Relaxed structures: P-3m1 SnSe2(0001) on Cmcm KCuO2(010)

7 cells of SnSe2(0001) on 4 of KCuO2(010), with [1-100] along [10-1]; the film is strained by +4.4% and −0.1% in the plane and −1.8% along its normal. The learned potential PET-MAD placed the film on the substrate, for up to three pairs of terminations. DFT then relaxed up to 6 Å on each side of the interface, with the rest of the substrate held and the rest of the film rigid, and the same atoms of each slab alone.

The interface (32 Cu, 32 K, 64 O, 56 Se and 28 Sn atoms), relaxed in r2SCAN+rVV10:
212
Lattice="4.301 5.4063 0 -8.6021 10.8126 0 0 0 60.48" pbc="T T F"
K -2.145 6.758 7.209
K 2.156 6.758 7.209
K -6.446 12.165 7.209
K -2.145 12.165 7.209
O 0.006 0.027 8.124
O 0.005 2.677 8.125
O -4.295 5.434 8.124
O 0.006 5.434 8.124
O -4.296 8.083 8.125
O 0.005 8.083 8.125
O -4.295 10.84 8.124
O -4.296 13.489 8.125
Cu 0.002 4.055 9.305
Cu -4.299 9.462 9.305
Cu 0.003 9.462 9.305
Cu -4.299 14.868 9.305
Cu 0.002 1.351 9.377
Cu -4.299 6.758 9.377
Cu 0.002 6.758 9.377
Cu -4.299 12.164 9.377
O -0.002 2.732 10.556
O 0.001 5.377 10.557
O -4.303 8.139 10.556
O -0.002 8.139 10.556
O -4.3 10.783 10.557
O 0.001 10.783 10.557
O -4.303 13.545 10.556
O -4.3 16.189 10.557
K -2.145 4.053 11.643
K 2.156 4.053 11.643
K -6.446 9.459 11.643
K -2.145 9.459 11.643
K 0 1.352 12.808
K -4.301 6.758 12.808
K 0 6.758 12.808
K -4.301 12.164 12.808
O -2.151 5.432 13.898
O 2.151 5.432 13.898
O -2.15 8.084 13.898
O 2.151 8.084 13.898
O -6.452 10.838 13.898
O -2.151 10.838 13.898
O -6.452 13.49 13.898
O -2.151 13.49 13.898
Cu -2.151 4.055 15.092
Cu 2.151 4.055 15.092
Cu -6.452 9.461 15.092
Cu -2.151 9.461 15.092
Cu -2.151 6.758 15.151
Cu 2.151 6.758 15.151
Cu -6.452 12.164 15.151
Cu -2.151 12.164 15.151
O -2.151 2.729 16.345
O 2.151 2.729 16.345
O -2.151 5.381 16.345
O 2.151 5.381 16.345
O -6.452 8.135 16.345
O -2.151 8.135 16.345
O -6.452 10.787 16.345
O -2.151 10.787 16.345
K 0 4.055 17.435
K -4.301 9.461 17.435
K 0 9.461 17.435
K -4.301 14.867 17.435
K -2.151 6.758 18.603
K 2.151 6.758 18.603
K -6.452 12.164 18.603
K -2.151 12.164 18.603
O 0 0.025 19.693
O 0 2.678 19.693
O -4.301 5.432 19.693
O 0 5.432 19.693
O -4.301 8.084 19.693
O 0 8.084 19.693
O -4.301 10.838 19.693
O -4.301 13.49 19.693
Cu 0 1.352 20.946
Cu 0 4.055 20.887
Cu -4.301 6.758 20.946
Cu 0 6.758 20.946
Cu -4.301 9.461 20.887
Cu 0 9.461 20.887
Cu -4.301 12.164 20.946
Cu -4.301 14.867 20.887
O 0 2.729 22.14
O 0 5.381 22.14
O -4.301 8.135 22.14
O 0 8.135 22.14
O -4.301 10.787 22.14
O 0 10.787 22.14
O -4.301 13.541 22.14
O -4.301 16.193 22.14
K -2.151 4.055 23.23
K 2.151 4.055 23.23
K -6.452 9.461 23.23
K -2.151 9.461 23.23
K -0.01 1.346 24.395
K -4.295 6.753 24.39
K -0.009 6.761 24.389
K -4.295 12.168 24.395
O 2.122 2.671 25.472
O -2.155 5.435 25.482
O 2.122 5.439 25.475
O -2.15 8.077 25.482
O 2.145 8.081 25.481
O -6.428 10.841 25.472
O -2.151 10.837 25.482
O -2.129 13.478 25.475
Cu -6.394 9.458 26.65
Cu -2.154 4.054 26.663
Cu 2.099 4.054 26.65
Cu -2.146 6.756 26.733
Cu 2.129 6.759 26.73
Cu -2.138 9.458 26.663
Cu -6.449 12.162 26.723
Cu -2.126 12.159 26.73
O -2.156 2.733 27.904
O 2.104 2.733 27.891
O -2.155 5.375 27.904
O 2.103 5.373 27.894
O -6.391 8.139 27.894
O -2.124 8.136 27.904
O -6.389 10.778 27.89
O -2.128 10.778 27.904
K -4.295 14.868 28.819
K -0.024 4.103 29.019
K -4.261 9.4 29.013
K 0.01 9.464 29.003
Se -2.413 4.777 31.919
Se 1.274 6.321 31.936
Se -5.497 7.133 31.915
Se -1.818 8.66 31.908
Se 0.666 2.457 31.988
Se -4.899 10.992 31.978
Se -4.268 14.823 32.041
Sn -0.165 4.542 33.516
Sn -3.261 6.853 33.464
Sn 0.44 8.397 33.482
Sn -6.296 9.172 33.548
Sn -2.631 10.722 33.484
Sn 3.502 6.096 33.551
Sn -5.706 13.036 33.585
Se -1.018 6.622 35.017
Se -4.04 8.918 35.043
Se -0.378 10.474 35.014
Se -1.631 2.768 35.055
Se 2.061 4.31 35.09
Se -7.142 11.244 35.09
Se -3.43 12.775 35.073
Se 0.638 2.486 38.04
Se -2.434 4.803 38.04
Se 1.253 6.347 38.04
Se -5.506 7.12 38.04
Se -1.819 8.664 38.04
Se -4.891 10.981 38.04
Se -4.277 14.843 38.04
Sn -0.184 4.537 39.589
Sn 3.502 6.082 39.589
Sn -3.257 6.854 39.589
Sn 0.43 8.399 39.589
Sn -6.329 9.171 39.589
Sn -2.642 10.716 39.589
Sn -5.714 13.033 39.589
Se -1.619 2.729 41.137
Se 2.068 4.274 41.137
Se -1.004 6.591 41.137
Se -4.076 8.908 41.137
Se -0.39 10.453 41.137
Se -7.149 11.225 41.137
Se -3.462 12.77 41.137
Se 0.638 2.486 44.146
Se -2.434 4.803 44.146
Se 1.253 6.347 44.146
Se -5.506 7.12 44.146
Se -1.819 8.664 44.146
Se -4.891 10.981 44.146
Se -4.277 14.843 44.146
Sn -0.184 4.537 45.695
Sn 3.502 6.082 45.695
Sn -3.257 6.854 45.695
Sn 0.43 8.399 45.695
Sn -6.329 9.171 45.695
Sn -2.642 10.716 45.695
Sn -5.714 13.033 45.695
Se -1.619 2.729 47.243
Se 2.068 4.274 47.243
Se -1.004 6.591 47.243
Se -4.076 8.908 47.243
Se -0.39 10.453 47.243
Se -7.149 11.225 47.243
Se -3.462 12.77 47.243
Se 0.632 2.469 50.214
Se -2.44 4.786 50.214
Se 1.247 6.331 50.214
Se -5.512 7.103 50.214
Se -1.825 8.648 50.214
Se -4.897 10.965 50.214
Se -4.283 14.826 50.214
Sn -0.189 4.519 51.761
Sn 3.497 6.064 51.761
Sn -3.261 6.836 51.761
Sn 0.425 8.381 51.761
Sn -6.334 9.153 51.761
Sn -2.647 10.698 51.761
Sn -5.719 13.015 51.761
Se -1.626 2.71 53.3
Se 2.06 4.255 53.3
Se -1.012 6.572 53.3
Se -4.084 8.889 53.3
Se -0.397 10.434 53.3
Se -7.156 11.206 53.3
Se -3.47 12.751 53.3

The strained slab of P-3m1 SnSe2(0001) alone (56 Se and 28 Sn atoms), relaxed in r2SCAN+rVV10:
84
Lattice="4.301 5.4063 0 -8.6021 10.8126 0 0 0 34.56" pbc="T T F"
Se 0.654 2.508 6.621
Se -2.418 4.825 6.621
Se 1.269 6.37 6.62
Se -5.49 7.142 6.621
Se -1.804 8.687 6.62
Se -4.876 11.004 6.621
Se -4.261 14.865 6.62
Sn -0.164 4.558 8.162
Sn 3.523 6.102 8.161
Sn -3.236 6.875 8.162
Sn 0.45 8.419 8.161
Sn -6.308 9.192 8.162
Sn -2.622 10.736 8.161
Sn -5.694 13.054 8.162
Se -1.602 2.743 9.709
Se 2.085 4.288 9.709
Se -0.987 6.605 9.709
Se -4.059 8.922 9.709
Se -0.373 10.467 9.709
Se -7.131 11.239 9.709
Se -3.445 12.784 9.709
Se 0.642 2.474 12.679
Se -2.43 4.791 12.679
Se 1.256 6.336 12.679
Se -5.503 7.108 12.679
Se -1.816 8.653 12.679
Se -4.888 10.97 12.679
Se -4.274 14.831 12.679
Sn -0.181 4.526 14.229
Sn 3.506 6.07 14.229
Sn -3.253 6.843 14.229
Sn 0.433 8.387 14.229
Sn -6.325 9.16 14.229
Sn -2.639 10.704 14.229
Sn -5.711 13.021 14.229
Se -1.615 2.717 15.776
Se 2.071 4.262 15.776
Se -1.001 6.579 15.776
Se -4.073 8.896 15.776
Se -0.386 10.441 15.776
Se -7.145 11.213 15.776
Se -3.459 12.758 15.776
Se 0.642 2.474 18.785
Se -2.43 4.791 18.785
Se 1.256 6.336 18.785
Se -5.503 7.108 18.785
Se -1.816 8.653 18.785
Se -4.888 10.97 18.785
Se -4.274 14.831 18.785
Sn -0.181 4.526 20.335
Sn 3.506 6.07 20.335
Sn -3.253 6.843 20.335
Sn 0.433 8.387 20.335
Sn -6.325 9.16 20.335
Sn -2.639 10.704 20.335
Sn -5.711 13.021 20.335
Se -1.615 2.717 21.882
Se 2.071 4.262 21.882
Se -1.001 6.579 21.882
Se -4.073 8.896 21.882
Se -0.386 10.441 21.882
Se -7.145 11.213 21.882
Se -3.459 12.758 21.882
Se 0.636 2.458 24.853
Se -2.436 4.775 24.853
Se 1.25 6.319 24.853
Se -5.508 7.091 24.853
Se -1.822 8.636 24.853
Se -4.894 10.953 24.853
Se -4.279 14.815 24.853
Sn -0.186 4.508 26.401
Sn 3.501 6.052 26.401
Sn -3.258 6.825 26.401
Sn 0.429 8.369 26.401
Sn -6.33 9.142 26.401
Sn -2.643 10.686 26.401
Sn -5.716 13.003 26.401
Se -1.623 2.699 27.94
Se 2.064 4.243 27.94
Se -1.008 6.56 27.94
Se -4.08 8.877 27.94
Se -0.394 10.422 27.94
Se -7.153 11.194 27.94
Se -3.466 12.739 27.94
